Relaxed point defects in BaPb2Hf2S7 (Cmc21)

Each is one defect in a periodic cell, named by the atoms that it adds and removes. Nearby atoms may have rearranged, and its site needn't be the most stable one. Unless it was free, the lattice is the bulk crystal's, which may come from another functional.

Hf in place of one S atom (Ba4Hf9Pb8S27, charge -2), relaxed in r2SCAN:
48
Lattice="0 -6.9016 7.0631 0 -6.9016 -7.0631 12.5537 -3.4508 0" pbc="T T T"
S 10.313 -10.108 -5.089
S 2.239 -6.669 -5.134
Pb 7.476 -9.06 -4.421
Pb 4.504 -5.311 -3.921
S 12.512 -12.368 -3.611
Hf 9.994 -12.083 -3.591
Hf 2.437 -8.605 -3.506
Ba 12.501 -8.769 -3.19
S 4.899 -8.029 -3.248
S 7.614 -11.635 -3.098
S 2.722 -10.805 -2.312
S 9.832 -14.149 -2.174
S 9.652 -7.324 -2.148
S 2.758 -3.961 -2.104
S 10.416 -10.705 -1.428
S 2.063 -7.26 -1.428
Pb 7.876 -4.955 -0.668
S 4.905 -12.682 -0.493
Pb 7.893 -11.822 -0.36
Pb 4.69 -8.35 -0.448
S 0.022 -11.885 -0.162
Hf 9.983 -15.574 -0.145
Hf 9.966 -8.619 -0.052
S 4.975 -5.64 -0.111
Hf 2.477 -12.048 -0.041
S 12.502 -8.244 0.026
Hf 2.451 -5.244 0.093
S 7.494 -9.123 0.225
Ba 0.039 -1.608 0.243
Ba 0.004 -8.713 0.396
S 9.814 -13.594 1.39
S 2.87 -10.093 1.385
S 9.675 -6.597 1.413
S 2.685 -3.114 1.434
S 10.358 -10.165 2.001
S 2.246 -6.691 2.139
Pb 5.203 -4.327 2.38
Pb 7.849 -8.874 3.104
Hf 10.009 -12.208 3.443
Hf 2.499 -8.755 3.53
S 12.538 -12.494 3.625
S 7.527 -11.628 3.588
S 5.022 -8.238 3.573
Ba 12.486 -8.628 3.697
Hf 3.814 -6.161 4.294
S 10.392 -10.731 5.51
Pb 4.216 -8.61 6.396
S 7.598 -9.121 6.837

Hf in place of one S atom (Ba4Hf9Pb8S27, charge -4), loosely relaxed in r2SCAN:
48
Lattice="0 -6.9016 7.0631 0 -6.9016 -7.0631 12.5537 -3.4508 0" pbc="T T T"
S 10.531 -10.041 -5.077
S 2.049 -6.638 -4.973
Pb 7.237 -8.626 -4.604
Hf 10.054 -11.96 -3.508
S 0.001 -8.978 -3.455
Hf 2.504 -8.498 -3.476
S 7.765 -11.177 -3.229
S 4.889 -8.106 -3.103
Ba 0.04 -5.24 -3.057
S 9.706 -14.047 -2.111
S 2.761 -10.709 -2.061
S 9.697 -7.261 -2.053
S 2.673 -3.755 -1.953
S 10.586 -10.516 -1.457
S 2.107 -7.202 -1.326
Pb 7.817 -5.108 -0.642
Pb 4.932 -1.923 -0.554
Pb 7.968 -11.908 -0.463
Pb 4.8 -9.133 -0.532
Hf 10.109 -15.52 -0.055
S 12.501 -14.989 -0.098
Hf 10.044 -8.563 0.034
Hf 2.384 -12.061 0.114
S 5.013 -5.771 0.145
Hf 2.62 -5.217 0.078
S 0.008 -4.835 0.246
S 7.612 -9.145 0.319
Pb 5.261 -12.789 0.404
Ba 0.014 -1.722 0.437
Ba 12.52 -11.944 0.452
S 9.695 -13.508 1.426
S 2.709 -9.976 1.473
S 9.725 -6.533 1.498
S 2.794 -3.091 1.523
S 10.338 -10.072 2.129
S 2.353 -6.468 2.338
Pb 5.243 -4.209 2.462
Pb 7.88 -8.961 3.204
S 12.507 -12.532 3.476
Hf 9.996 -12.162 3.526
Hf 2.48 -8.707 3.584
S 7.548 -11.659 3.685
S 4.974 -8.134 3.74
Ba 12.495 -8.622 3.823
Hf 4.004 -6.004 4.667
S 10.522 -10.683 5.572
S 1.957 -7.141 5.568
S 7.706 -9.244 6.717

Hf in place of one S atom (Ba4Hf9Pb8S27, charge +3, atomic moments summing to 0.6 μB), loosely relaxed in r2SCAN:
48
Lattice="0 -6.9016 7.0631 0 -6.9016 -7.0631 12.5537 -3.4508 0" pbc="T T T"
S 10.303 -10.122 -5.086
S 2.447 -6.553 -5.031
Pb 7.983 -8.798 -4.212
Hf 10.303 -12.166 -3.58
S 0.105 -8.931 -3.568
Hf 2.69 -8.607 -3.616
Ba 12.511 -8.629 -3.343
S 5.1 -8.246 -3.288
Pb 4.715 -5.409 -3.324
S 6.512 -12.311 -2.412
S 9.872 -14.106 -2.177
S 2.952 -10.845 -2.155
S 9.782 -7.176 -2.104
S 2.562 -3.742 -2.106
S 9.955 -10.677 -1.568
S 2.2 -7.24 -1.506
Pb 4.677 -2.264 -0.656
Pb 8.013 -4.858 -0.528
Pb 4.747 -8.301 -0.431
S 4.996 -5.396 -0.435
Hf 9.952 -15.515 -0.12
S 12.536 -15.197 -0.116
Hf 9.892 -8.552 -0.052
S 7.559 -15.81 -0.048
Hf 2.293 -12.02 -0.007
Pb 7.88 -11.77 -0.034
S 12.504 -8.48 0.018
Hf 2.451 -5.195 -0.043
Ba 12.413 -11.98 0.152
Ba 0.018 -1.792 0.151
S 7.463 -8.98 0.273
S 2.864 -10.015 1.291
S 9.859 -13.533 1.431
S 9.703 -6.534 1.424
S 2.704 -3.115 1.393
S 10.253 -10.074 1.969
S 2.631 -6.503 2.145
Pb 5.706 -4.092 2.435
Pb 7.876 -8.752 3.118
S 0.005 -8.813 3.407
Hf 2.465 -8.743 3.367
Hf 9.978 -12.067 3.452
Ba 0.02 -5.276 3.646
S 7.551 -11.543 3.655
S 4.983 -8.436 3.657
Hf 4.215 -6.07 4.125
S 10.425 -10.625 5.525
S 2.509 -7.231 5.638

Hf in place of one S atom (Ba4Hf9Pb8S27, charge +5, atomic moments summing to 0.6 μB), relaxed in r2SCAN:
48
Lattice="0 -6.9016 7.0631 0 -6.9016 -7.0631 12.5537 -3.4508 0" pbc="T T T"
S 10.281 -10.121 -5.025
S 2.407 -6.577 -5.029
Pb 8.26 -8.565 -3.931
Hf 10.277 -12.189 -3.572
Hf 2.649 -8.609 -3.571
S 0.081 -8.969 -3.525
Ba 12.527 -8.68 -3.314
S 5.076 -8.237 -3.275
Pb 4.718 -5.398 -3.335
S 6.583 -12.233 -2.73
S 9.782 -14.089 -2.104
S 2.995 -10.876 -2.15
S 9.869 -7.159 -2.08
S 2.556 -3.726 -2.088
S 9.949 -10.657 -1.578
S 2.188 -7.254 -1.477
Pb 4.718 -2.247 -0.751
Pb 7.998 -4.955 -0.566
Pb 4.779 -8.281 -0.422
S 4.985 -5.403 -0.439
Pb 7.849 -11.818 -0.203
Hf 9.879 -15.574 -0.122
S 12.492 -15.225 -0.088
Hf 2.239 -12.022 0.028
Hf 9.901 -8.583 -0.015
Hf 2.443 -5.203 -0.028
S 7.53 -2.178 0.029
Ba 12.357 -12.014 0.115
S 12.521 -8.486 0.051
S 7.48 -9.017 0.24
Ba 0.056 -1.78 0.18
S 2.862 -10.008 1.266
S 9.708 -6.557 1.444
S 2.753 -3.118 1.41
S 9.722 -13.578 1.489
S 10.264 -10.075 1.983
S 2.661 -6.496 2.177
Pb 5.587 -3.805 2.296
Pb 7.864 -8.736 3.096
Hf 2.437 -8.8 3.315
S 0.021 -8.808 3.372
Hf 9.944 -12.017 3.454
S 4.964 -8.427 3.607
S 7.535 -11.555 3.653
Ba 0.018 -5.286 3.66
Hf 4.273 -6.05 4.066
S 10.432 -10.66 5.545
S 2.661 -7.184 5.668

Hf in place of one S atom (Ba4Hf9Pb8S27, charge -1, atomic moments summing to 0.7 μB), relaxed in r2SCAN:
48
Lattice="0 -6.9016 7.0631 0 -6.9016 -7.0631 12.5537 -3.4508 0" pbc="T T T"
S 10.316 -10.096 -5.09
S 2.264 -6.661 -5.125
Pb 7.545 -9.027 -4.406
Pb 4.513 -5.359 -3.861
S 12.515 -12.338 -3.598
Hf 9.987 -12.083 -3.603
Hf 2.444 -8.602 -3.51
S 4.915 -8.07 -3.26
Ba 12.505 -8.784 -3.178
S 7.609 -11.613 -3.132
S 2.711 -10.802 -2.305
S 9.828 -14.139 -2.172
S 9.635 -7.327 -2.151
S 2.747 -3.947 -2.101
S 10.39 -10.711 -1.419
S 2.082 -7.265 -1.422
Pb 7.88 -4.944 -0.635
S 4.906 -12.688 -0.511
Pb 4.695 -8.383 -0.464
Pb 7.897 -11.838 -0.395
Hf 9.976 -15.576 -0.154
S 0.042 -11.907 -0.194
Hf 9.959 -8.622 -0.06
S 4.964 -5.661 -0.118
Hf 2.5 -12.054 -0.032
S 12.501 -8.26 0.027
Hf 2.457 -5.249 0.092
S 7.495 -9.137 0.239
Ba 0.037 -1.612 0.251
Ba 12.549 -12.154 0.386
S 9.821 -13.582 1.39
S 2.873 -10.086 1.372
S 9.684 -6.601 1.416
S 2.669 -3.124 1.437
S 10.334 -10.149 2.018
S 2.233 -6.685 2.153
Pb 5.216 -4.288 2.331
Pb 7.861 -8.882 3.109
Hf 9.978 -12.199 3.454
Hf 2.492 -8.787 3.503
S 12.545 -12.488 3.629
S 7.523 -11.636 3.607
S 4.995 -8.236 3.619
Ba 12.466 -8.592 3.665
Hf 3.819 -6.127 4.274
S 10.383 -10.74 5.515
Pb 4.21 -8.613 6.422
S 7.598 -9.101 6.827

Hf in place of one S atom (Ba4Hf9Pb8S27, charge -3, atomic moments summing to 0.6 μB), relaxed in r2SCAN:
48
Lattice="0 -6.9016 7.0631 0 -6.9016 -7.0631 12.5537 -3.4508 0" pbc="T T T"
S 10.503 -10.061 -5.068
S 2.078 -6.655 -4.971
Pb 7.317 -8.689 -4.519
Hf 10.07 -12.006 -3.506
Hf 2.523 -8.533 -3.466
S 0.013 -8.987 -3.445
S 7.756 -11.248 -3.2
S 4.895 -8.076 -3.122
Ba 0.014 -5.26 -3.097
S 9.716 -14.075 -2.102
S 2.849 -10.749 -2.055
S 9.659 -7.271 -2.085
S 2.656 -3.783 -1.989
S 10.569 -10.538 -1.454
S 2.121 -7.232 -1.309
Pb 7.894 -5.1 -0.638
Pb 4.968 -2.032 -0.535
Pb 7.923 -11.893 -0.43
Pb 4.718 -8.414 -0.403
S 12.528 -15.031 -0.097
Hf 10.106 -15.537 -0.047
Hf 9.998 -8.578 -0.001
S 5.019 -5.664 0.096
Hf 2.53 -5.177 0.098
Hf 2.402 -12.042 0.152
S 12.546 -8.262 0.173
S 7.552 -9.103 0.278
Pb 5.22 -12.89 0.388
Ba 0.018 -1.697 0.434
Ba 12.517 -11.973 0.458
S 9.711 -13.519 1.418
S 2.757 -9.995 1.465
S 9.737 -6.556 1.497
S 2.787 -3.099 1.531
S 10.337 -10.067 2.105
S 2.29 -6.548 2.236
Pb 5.265 -4.226 2.492
Pb 7.898 -8.922 3.151
S 12.494 -12.547 3.489
Hf 9.968 -12.163 3.505
Hf 2.445 -8.752 3.568
S 7.557 -11.617 3.685
S 4.936 -8.169 3.729
Ba 12.525 -8.641 3.824
Hf 4.079 -6.05 4.704
S 1.99 -7.146 5.548
S 10.513 -10.705 5.57
S 7.719 -9.262 6.796

Hf in place of one Ba atom (Ba3Hf9Pb8S28, charge +2), loosely relaxed in r2SCAN:
48
Lattice="0 -6.9016 7.0631 0 -6.9016 -7.0631 12.5537 -3.4508 0" pbc="T T T"
S 7.596 -8.957 -6.991
S 10.415 -9.922 -5.074
S 2.086 -6.677 -5.021
Pb 7.754 -8.718 -4.061
Pb 4.613 -5.334 -4.049
Hf 9.823 -11.962 -3.752
S 12.457 -12.653 -3.576
Hf 2.536 -8.711 -3.56
S 7.515 -11.393 -3.332
S 4.877 -8.058 -3.269
Ba 0.004 -5.137 -3.22
S 9.663 -7.217 -2.267
S 9.907 -13.957 -2.178
S 2.958 -10.805 -2.198
S 2.766 -3.934 -2.121
S 10.47 -10.66 -1.512
S 1.625 -7.624 -1.29
Hf 12.036 -12.558 -1.112
Pb 7.834 -4.867 -0.771
Pb 7.829 -11.846 -0.423
Pb 4.65 -8.498 -0.432
S 0.083 -11.396 -0.282
Hf 9.991 -15.481 -0.149
Hf 2.663 -12.139 -0.102
Hf 10 -8.467 -0.091
S 4.891 -5.759 -0.051
S 12.477 -8.202 -0.022
Hf 2.431 -5.237 0
S 5.057 -12.705 0.131
S 7.515 -9.123 0.092
Ba 12.527 -5.115 0.262
S 10.168 -13.191 1.022
S 9.551 -6.4 1.246
S 2.747 -3.23 1.435
S 2.915 -10.207 1.478
S 10.299 -9.913 1.982
S 2.311 -6.737 2.005
Pb 7.798 -8.956 2.914
Pb 4.655 -5.514 2.914
Hf 10.136 -12.034 3.266
S 7.597 -11.675 3.389
Hf 2.551 -8.781 3.447
S 0.021 -8.91 3.528
S 4.995 -8.218 3.727
Ba 0.117 -5.45 3.682
S 10.342 -10.58 5.477
S 2.195 -7.281 5.593
Pb 4.655 -8.48 6.521

Hf in place of one Ba atom (Ba3Hf9Pb8S28, charge +1, atomic moments summing to 0.7 μB), relaxed in r2SCAN:
48
Lattice="0 -6.9016 7.0631 0 -6.9016 -7.0631 12.5537 -3.4508 0" pbc="T T T"
S 7.61 -8.975 -6.984
S 10.416 -9.92 -5.083
S 2.087 -6.677 -5.033
Pb 7.8 -8.784 -4.082
Pb 4.624 -5.344 -4.062
S 12.49 -12.664 -3.638
Hf 9.921 -11.964 -3.648
Hf 2.536 -8.711 -3.559
S 7.527 -11.435 -3.313
S 4.887 -8.07 -3.297
Ba 0.002 -5.143 -3.222
S 9.676 -7.209 -2.26
S 9.877 -14.022 -2.188
S 2.962 -10.814 -2.206
S 2.775 -3.936 -2.134
S 10.455 -10.594 -1.501
S 1.646 -7.6 -1.337
Hf 11.88 -12.582 -1.209
Pb 7.854 -4.857 -0.725
Pb 4.601 -8.474 -0.459
Pb 7.778 -11.817 -0.444
S 0.086 -11.412 -0.272
Hf 10.055 -15.473 -0.141
Hf 2.62 -12.13 -0.097
S 4.897 -5.755 -0.06
Hf 9.985 -8.423 -0.049
S 12.483 -8.202 -0.016
Hf 2.425 -5.257 -0.021
S 5.04 -12.702 0.128
S 7.504 -9.106 0.102
Ba 12.525 -5.118 0.266
S 10.106 -13.193 1.05
S 9.562 -6.372 1.267
S 2.771 -3.246 1.421
S 2.934 -10.203 1.479
S 10.3 -9.909 1.992
S 2.311 -6.744 1.998
Pb 7.806 -8.938 2.922
Pb 4.668 -5.494 2.9
Hf 10.118 -12.042 3.288
S 7.586 -11.645 3.417
S 0.021 -8.919 3.526
Hf 2.54 -8.779 3.451
S 4.991 -8.205 3.733
Ba 0.124 -5.461 3.697
S 10.349 -10.596 5.481
S 2.198 -7.283 5.594
Pb 4.686 -8.475 6.527

Hf in place of one Pb atom (Ba4Hf9Pb7S28, charge +2), loosely relaxed in r2SCAN:
48
Lattice="0 -6.9016 7.0631 0 -6.9016 -7.0631 12.5537 -3.4508 0" pbc="T T T"
S 10.227 -10.036 -5.17
S 2.154 -6.542 -5.044
Pb 4.733 -5.431 -4.167
Pb 7.784 -8.778 -4.143
Hf 9.978 -12.083 -3.708
S 0.026 -8.949 -3.672
Hf 2.557 -8.581 -3.619
S 7.553 -11.483 -3.425
S 5.019 -8.058 -3.37
Ba 12.475 -8.737 -3.26
S 9.66 -14.116 -2.227
S 2.835 -10.681 -2.211
S 9.69 -7.3 -2.22
S 3.263 -3.645 -2.05
S 2.227 -7.101 -1.558
S 10.4 -10.703 -1.535
Pb 7.919 -11.857 -0.595
Pb 4.758 -8.403 -0.571
Pb 7.741 -4.928 -0.595
Hf 9.833 -15.514 -0.2
S 12.519 -15.228 -0.158
Hf 2.437 -12.065 -0.112
Hf 10.011 -8.628 -0.119
Hf 2.595 -5.117 -0.052
S 7.151 -2.157 -0.137
S 4.93 -13.005 0.009
S 0.087 -4.747 -0.044
S 7.57 -9.155 0.107
Ba 0.06 -8.614 0.244
S 5.046 -5.772 0.229
Ba 12.493 -5.066 0.238
S 3.211 -2.841 1.13
S 9.697 -13.505 1.294
S 2.941 -10.057 1.344
S 9.713 -6.6 1.335
S 10.393 -10.11 1.966
S 2.25 -6.569 2.05
Pb 7.924 -8.936 2.965
Pb 4.796 -5.402 3.069
Hf 9.983 -12.158 3.404
Hf 2.518 -8.686 3.388
S 0.057 -9.045 3.494
S 7.541 -11.655 3.595
Ba 12.501 -8.624 3.731
S 5.051 -8.118 3.846
S 10.276 -10.655 5.474
S 2.283 -7.325 5.589
Hf 4.508 -8.412 6.279

Hf in place of one Pb atom (Ba4Hf9Pb7S28, charge +1, atomic moments summing to 0.6 μB), loosely relaxed in r2SCAN:
48
Lattice="0 -6.9016 7.0631 0 -6.9016 -7.0631 12.5537 -3.4508 0" pbc="T T T"
S 10.388 -10.043 -5.076
S 2.108 -6.557 -5.064
Pb 7.857 -8.832 -4.196
Pb 4.76 -5.494 -4.224
Hf 9.998 -12.1 -3.655
S 0.043 -8.988 -3.59
Hf 2.551 -8.576 -3.589
S 7.573 -11.532 -3.443
S 5.036 -8.1 -3.433
Ba 12.537 -8.69 -3.203
S 9.683 -14.137 -2.202
S 2.885 -10.691 -2.232
S 9.738 -7.274 -2.183
S 3.083 -3.703 -2.125
S 2.247 -7.119 -1.577
S 10.371 -10.709 -1.502
Pb 7.932 -11.906 -0.58
Pb 4.784 -8.361 -0.606
Pb 7.848 -4.927 -0.582
Hf 9.929 -15.548 -0.141
S 12.539 -15.134 -0.121
Hf 2.461 -12.011 -0.086
Hf 10.006 -8.62 -0.1
Hf 2.607 -5.088 -0.074
S 4.85 -13.085 -0.017
S 0.068 -4.776 -0.031
S 7.466 -2.242 0.018
S 7.568 -9.169 0.123
Ba 0.07 -8.567 0.233
S 5.051 -5.706 0.162
Ba 12.468 -5.113 0.339
S 3.096 -2.837 1.113
S 9.706 -13.482 1.303
S 2.973 -10.025 1.31
S 9.723 -6.591 1.36
S 10.372 -10.069 1.995
S 2.249 -6.55 1.995
Pb 7.914 -8.93 2.997
Pb 4.79 -5.413 3.031
Hf 10.028 -12.154 3.406
S 0.039 -9.06 3.374
Hf 2.516 -8.645 3.371
S 7.561 -11.635 3.6
Ba 12.52 -8.644 3.756
S 5.014 -8.108 3.859
S 10.391 -10.675 5.481
S 1.994 -7.197 5.489
Hf 3.984 -8.365 6.131

Pb in place of one S atom (Ba4Hf8Pb9S27, charge -2), loosely relaxed in r2SCAN:
48
Lattice="0 -6.9016 7.0631 0 -6.9016 -7.0631 12.5537 -3.4508 0" pbc="T T T"
S 10.395 -10.027 -5.104
S 2.14 -6.639 -5.085
Pb 7.82 -8.843 -4.187
Pb 4.792 -5.53 -4.044
S 12.531 -12.489 -3.675
Hf 10.03 -12.058 -3.645
Hf 2.513 -8.715 -3.628
S 7.597 -11.51 -3.48
S 5 -8.276 -3.423
Ba 0.049 -5.191 -3.291
S 9.66 -14.119 -2.189
S 2.669 -10.711 -2.225
S 9.69 -7.221 -2.209
S 2.765 -3.795 -2.189
S 10.612 -10.515 -1.673
S 2.18 -7.228 -1.547
Pb 4.67 -8.596 -0.582
Pb 7.817 -5.019 -0.583
Pb 8.08 -11.806 -0.537
Hf 10.086 -8.567 -0.158
Hf 9.97 -15.537 -0.143
S 12.453 -15.11 -0.119
Hf 2.402 -12.115 -0.085
Hf 2.603 -5.163 -0.088
S 0.031 -4.767 -0.052
Pb 5.251 -12.278 -0.031
S 7.62 -9.03 0.046
S 5.007 -5.793 0.144
S 7.516 -2.326 0.066
Ba 12.543 -12.005 0.275
Ba 0.011 -1.671 0.273
S 2.666 -9.997 1.331
S 9.742 -6.544 1.336
S 2.894 -3.114 1.318
S 9.653 -13.518 1.365
S 10.346 -10.071 1.943
S 2.157 -6.579 2.013
Pb 7.861 -8.847 2.876
Pb 4.693 -5.419 3.116
S 12.501 -12.433 3.441
Hf 10.011 -12.116 3.405
Hf 2.526 -8.69 3.415
S 4.987 -8.161 3.51
S 7.554 -11.525 3.655
Ba 12.503 -8.69 3.775
S 10.357 -10.679 5.516
S 2.121 -7.219 5.489
Pb 4.746 -8.315 6.399

Pb in place of one S atom (Ba4Hf8Pb9S27, charge -1, atomic moments summing to 0.5 μB), relaxed in r2SCAN:
48
Lattice="0 -6.9016 7.0631 0 -6.9016 -7.0631 12.5537 -3.4508 0" pbc="T T T"
S 10.402 -10.044 -5.107
S 2.176 -6.659 -5.086
Pb 7.853 -8.864 -4.133
Pb 4.735 -5.408 -3.978
Hf 10.041 -12.071 -3.646
S 0.017 -9.057 -3.643
Hf 2.543 -8.728 -3.611
S 7.603 -11.543 -3.464
S 5.015 -8.159 -3.414
Ba 0.044 -5.193 -3.308
S 9.676 -14.133 -2.19
S 2.811 -10.738 -2.177
S 9.694 -7.221 -2.21
S 2.75 -3.785 -2.183
S 10.608 -10.519 -1.681
S 2.184 -7.228 -1.543
Pb 8.11 -11.795 -0.561
Pb 4.698 -8.465 -0.592
Pb 7.852 -5.01 -0.581
Hf 10.076 -8.57 -0.159
Hf 9.901 -15.551 -0.143
S 12.439 -15.117 -0.106
Hf 2.312 -12.102 -0.053
Hf 2.573 -5.163 -0.091
S 0.031 -4.778 -0.061
Pb 5.251 -12.332 -0.008
S 7.611 -9.041 0.02
S 5.012 -5.751 0.093
S 7.484 -2.32 0.089
Ba 12.535 -12.003 0.265
Ba 0.009 -1.691 0.283
S 2.679 -10.017 1.331
S 9.755 -6.561 1.344
S 2.928 -3.128 1.34
S 9.638 -13.529 1.368
S 10.339 -10.072 1.938
S 2.166 -6.585 1.999
Pb 7.873 -8.847 2.874
Pb 4.717 -5.449 3.029
S 12.491 -12.432 3.42
Hf 9.993 -12.119 3.399
Hf 2.498 -8.678 3.407
S 4.967 -8.188 3.492
S 7.539 -11.519 3.664
Ba 12.511 -8.708 3.778
S 10.362 -10.681 5.518
S 2.096 -7.217 5.483
Pb 4.669 -8.351 6.333

Pb in place of one Hf atom (Ba4Hf7Pb9S28, charge -2), loosely relaxed in r2SCAN:
48
Lattice="0 -6.9016 7.0631 0 -6.9016 -7.0631 12.5537 -3.4508 0" pbc="T T T"
S 10.395 -10.028 -5.057
S 2.166 -6.494 -5.062
Pb 7.83 -8.84 -4.117
S 12.509 -12.474 -3.688
Hf 10.024 -12.1 -3.65
Hf 2.569 -8.618 -3.645
S 7.534 -11.519 -3.411
S 5.043 -8.023 -3.402
Ba 0.037 -5.263 -3.151
S 3.049 -3.79 -2.475
S 2.812 -10.738 -2.265
S 9.674 -14.126 -2.18
S 9.578 -7.239 -2.176
S 2.089 -7.387 -1.586
S 10.363 -10.677 -1.527
Pb 7.857 -11.888 -0.588
Pb 4.702 -8.473 -0.6
Pb 7.879 -4.993 -0.553
Hf 2.524 -12.034 -0.151
Hf 10.014 -15.505 -0.118
S 12.532 -15.115 -0.106
S 4.984 -12.583 -0.063
Hf 9.993 -8.588 -0.114
S 12.368 -8.167 -0.056
Pb 2.694 -5.124 -0.139
S 7.5 -9.244 0.126
S 7.556 -2.238 0.099
S 5.384 -5.934 0.234
Ba 0.011 -1.652 0.304
Ba 12.545 -11.985 0.355
S 2.814 -9.965 1.227
S 3.016 -2.837 1.334
S 9.691 -13.471 1.357
S 9.562 -6.581 1.381
S 10.356 -10.064 2.007
S 2.101 -6.622 2.12
Pb 4.723 -12.262 2.847
Pb 7.836 -8.857 2.934
Pb 4.699 -5.4 2.917
Hf 10.02 -12.102 3.434
Hf 2.559 -8.646 3.382
S 12.516 -12.532 3.498
S 5.022 -8.054 3.525
S 7.546 -11.54 3.626
Ba 12.526 -8.66 3.811
S 10.445 -10.62 5.5
S 2.174 -7.268 5.555
Pb 4.674 -8.412 6.4

Pb in place of one Hf atom (Ba4Hf7Pb9S28, charge -1, atomic moments summing to 0.7 μB), loosely relaxed in r2SCAN:
48
Lattice="0 -6.9016 7.0631 0 -6.9016 -7.0631 12.5537 -3.4508 0" pbc="T T T"
S 10.379 -10.023 -5.051
S 2.185 -6.533 -5.079
Pb 7.835 -8.842 -4.119
S 12.522 -12.448 -3.661
Hf 2.558 -8.615 -3.653
Hf 10.018 -12.094 -3.643
S 7.534 -11.53 -3.42
S 5.02 -8.036 -3.413
Ba 0.031 -5.27 -3.174
S 3.043 -3.814 -2.427
S 9.683 -14.12 -2.172
S 2.82 -10.71 -2.248
S 9.609 -7.245 -2.181
S 10.369 -10.666 -1.528
S 2.098 -7.364 -1.548
Pb 7.858 -11.865 -0.584
Pb 4.723 -8.494 -0.6
Pb 7.88 -4.98 -0.558
Hf 2.516 -12.038 -0.154
Hf 10.002 -15.507 -0.113
S 12.528 -15.139 -0.105
S 4.983 -12.575 -0.059
Hf 10.021 -8.591 -0.11
S 12.423 -8.148 -0.058
Pb 2.687 -5.143 -0.145
S 7.52 -9.196 0.125
S 7.551 -2.253 0.088
S 5.29 -5.871 0.183
Ba 12.526 -12.016 0.344
Ba 12.548 -5.073 0.307
S 2.813 -9.993 1.264
S 2.97 -2.913 1.315
S 9.685 -13.476 1.358
S 9.612 -6.571 1.377
S 10.361 -10.068 2.003
S 2.107 -6.604 2.092
Pb 4.755 -12.279 2.845
Pb 7.849 -8.855 2.949
Pb 4.71 -5.409 2.941
Hf 10.009 -12.106 3.437
Hf 2.528 -8.643 3.388
S 12.522 -12.522 3.49
S 5.007 -8.072 3.524
S 7.545 -11.54 3.645
Ba 12.516 -8.641 3.799
S 10.417 -10.634 5.506
S 2.172 -7.258 5.535
Pb 4.706 -8.399 6.384
